Relaxed surfaces of Hf8C2O (C2/m)

Miller indices refer to the conventional cell with roughly a = 10.3 Å, b = 7.7 Å, c = 4.9 Å, beta = 90.7°. A slab's termination, or an adsorbate's site, needn't be the most stable one. Unless it was free, the lattice is the bulk crystal's, which may come from another functional.

A (001) slab (12 C, 48 Hf and 6 O atoms), relaxed in r2SCAN:
66
Lattice="6.383 0 0 -2.7527 12.239 0 0 0 29.6167" pbc="T T F"
O 0.075 0.007 7.723
Hf 2.237 11.095 8.64
Hf -0.17 1.83 8.682
C 5.008 3.708 8.689
Hf 0.431 4.951 8.702
Hf 1.636 8.007 8.723
C 0.39 9.804 8.692
Hf -0.971 11.556 8.705
Hf 3.694 5.461 8.785
Hf 3.153 2.411 9
Hf -1.447 8.497 8.986
Hf 4.532 0.598 11.119
Hf 1.381 1.083 11.115
Hf -0.065 6.715 11.115
Hf 3.175 7.221 11.137
Hf 3.708 10.323 11.141
C 3.166 2.361 11.198
Hf 5.038 3.708 11.206
Hf 1.912 4.203 11.15
C -1.421 8.486 11.206
Hf 0.453 9.824 11.191
O 1.753 6.091 12.375
O 3.587 12.209 12.367
Hf -0.179 1.878 13.575
Hf 3.141 2.351 13.575
C 4.981 3.708 13.618
Hf 0.342 4.988 13.648
Hf 3.602 5.43 13.564
Hf 1.63 7.997 13.581
Hf -1.434 8.478 13.578
C 0.409 9.829 13.614
Hf 2.152 11.109 13.638
Hf -0.97 11.549 13.568
Hf 1.346 1.036 15.969
C 3.09 2.316 15.998
Hf 4.929 3.673 16.041
Hf 1.866 4.147 16.042
Hf -0.095 6.714 16.049
Hf 3.166 7.154 15.978
C -1.474 8.435 16.002
Hf 0.369 9.785 16.039
Hf 3.688 10.267 16.035
Hf 4.469 0.594 16.053
O 3.565 12.172 17.242
O 1.731 6.054 17.25
Hf 3.033 2.317 18.411
C 4.905 3.663 18.419
Hf -1.518 8.439 18.425
C 0.356 9.777 18.411
Hf -0.225 1.822 18.467
Hf 0.306 4.941 18.502
Hf 3.539 5.426 18.498
Hf 1.61 7.941 18.476
Hf 2.143 11.043 18.48
Hf -1 11.548 18.502
Hf 4.917 3.613 20.616
Hf 0.382 9.766 20.631
Hf 4.376 0.563 20.832
Hf 1.256 1.073 20.915
C 3.063 2.316 20.928
Hf 1.857 4.194 20.934
Hf -0.095 6.707 20.912
C -1.456 8.459 20.924
Hf 3.682 10.257 20.894
Hf 3.081 7.169 20.977
O 1.612 6.017 21.894

A (001) slab (6 C, 24 Hf and 3 O atoms), relaxed in r2SCAN with the first 11 atoms held:
33
Lattice="6.383 0 0 -1.8151 6.1195 0 0 0 28.437" pbc="T T F"
O -1.773 6.088 12.372
Hf 0.158 1.897 13.552
Hf 3.24 2.346 13.576
C 1.412 3.711 13.614
Hf -0.325 5.007 13.65
Hf 2.794 5.429 13.552
Hf 5.02 1.017 15.967
C 3.284 2.314 16.002
Hf 1.456 3.678 16.04
Hf 1.901 0.596 16.065
Hf 4.537 4.128 16.065
O 6.325 0.044 7.72
Hf -0.378 5.047 8.643
Hf 0.155 1.876 8.683
C 1.421 3.704 8.685
Hf 2.813 5.438 8.683
Hf 3.215 2.365 9.003
Hf 1.838 0.608 11.137
Hf 4.98 1.047 11.112
Hf 4.507 4.184 11.137
C 3.222 2.36 11.197
Hf 1.372 3.74 11.19
O -1.74 6.064 17.25
Hf 3.317 2.289 18.42
C 1.473 3.665 18.42
Hf 0.194 1.845 18.492
Hf -0.28 4.974 18.496
Hf 2.854 5.409 18.492
Hf 1.475 3.663 20.642
Hf 1.935 0.579 20.881
Hf 5.06 0.987 20.921
C 3.292 2.307 20.926
Hf 4.563 4.1 20.881

A (111) slab (6 C, 24 Hf and 3 O atoms), relaxed in r2SCAN:
33
Lattice="6.383 0 0 -1.8576 7.847 0 0 0 25.9542" pbc="T T F"
Hf 0.121 3.757 7.653
Hf 3.163 3.997 8.097
Hf 1.779 1.37 8.657
C 1.351 5.133 8.734
Hf 4.965 1.654 8.889
O 6.363 0.018 9.078
Hf -0.422 6.253 9.413
Hf 2.72 6.572 9.654
C 3.196 2.608 9.777
Hf 1.345 3.674 10.674
Hf 4.492 4.074 10.852
Hf 0.124 0.765 11.308
Hf 3.194 1.105 11.596
Hf -0.013 6.076 12.41
C 1.368 2.15 12.508
Hf 3.111 6.42 12.627
O 4.568 4.797 12.977
Hf -0.358 3.174 13.327
C 1.385 7.444 13.446
Hf 2.766 3.518 13.544
Hf 1.416 0.642 14.358
Hf 4.487 0.982 14.647
Hf 4.643 5.52 15.102
Hf 1.407 5.92 15.28
C -0.444 6.986 16.177
Hf 0.033 3.022 16.3
Hf 3.175 3.341 16.541
O 4.631 1.729 16.876
Hf 6.028 0.093 17.066
C 1.402 4.461 17.22
Hf 2.831 0.376 17.297
Hf -0.41 5.597 17.857
Hf 2.632 5.837 18.301

A (110) slab (8 C, 32 Hf and 4 O atoms), relaxed in r2SCAN:
44
Lattice="7.9963 0 0 -2.1261 7.7786 0 0 0 27.2387" pbc="T T F"
O 5.613 7.655 7.716
Hf 0.871 4.16 8.206
Hf 3.647 7.764 8.209
Hf 6.242 5.88 8.537
Hf 3.279 2.177 8.645
Hf 0.564 1.088 9.226
Hf 3.554 4.962 9.524
C 4.65 0.976 9.802
C -0.334 4.822 9.834
Hf 6.193 2.864 9.949
Hf 1.062 6.831 10.027
C -0.313 1.775 11.187
Hf 1.12 3.744 11.25
Hf 4.031 7.641 11.235
C 2.579 5.714 11.311
Hf 3.765 1.77 11.701
Hf -1.338 5.612 11.679
Hf 1.099 0.708 12.422
Hf 3.993 4.651 12.576
Hf 6.549 2.529 12.969
Hf 1.449 6.506 13.005
O 4.384 2.747 13.628
O -0.745 6.646 13.611
Hf 2.19 2.887 14.234
Hf 5.087 6.864 14.27
Hf -0.354 4.742 14.663
Hf 4.666 0.906 14.816
Hf -0.126 7.623 15.538
Hf 4.976 3.781 15.56
C 1.06 3.678 15.927
Hf -0.392 1.752 16.003
Hf 2.518 5.649 15.989
C 3.952 7.618 16.052
Hf 2.577 2.561 17.212
Hf 5.442 6.529 17.29
C 1.115 0.638 17.437
C 3.973 4.571 17.405
Hf 0.085 4.431 17.715
Hf 5.201 0.526 18.012
Hf 0.36 7.216 18.593
Hf 5.393 3.512 18.702
Hf -0.008 1.628 19.03
Hf 2.768 5.232 19.032
O 6.022 1.737 19.523

A (100) slab (6 C, 24 Hf and 3 O atoms), relaxed in r2SCAN:
33
Lattice="4.8725 0 0 0 7.6363 0 0 0 28.8149" pbc="T T F"
Hf 3.609 0 7.553
C 1.258 3.818 8.049
Hf 1.2 1.665 8.263
Hf 3.689 3.818 8.28
Hf 1.2 5.972 8.263
O 4.863 0 9.27
Hf 3.703 1.619 10.349
Hf 3.703 6.018 10.349
Hf 1.219 3.818 10.466
C 3.635 3.818 10.456
Hf 1.292 0 11.078
Hf 3.628 3.818 12.625
C 1.282 0 13.244
Hf 3.713 0 13.281
Hf 1.222 2.204 13.333
Hf 1.222 5.432 13.333
O 0.056 3.818 14.407
Hf 1.271 0 15.534
Hf 3.762 2.204 15.482
Hf 3.762 5.432 15.482
C 3.702 0 15.571
Hf 1.356 3.818 16.19
Hf 3.691 0 17.737
Hf 3.765 3.818 18.349
C 1.349 3.818 18.359
Hf 1.281 1.619 18.466
Hf 1.281 6.018 18.466
O 0.121 0 19.545
Hf 1.295 3.818 20.535
Hf 3.784 1.665 20.552
Hf 3.784 5.972 20.552
C 3.725 3.818 20.766
Hf 1.375 0 21.262
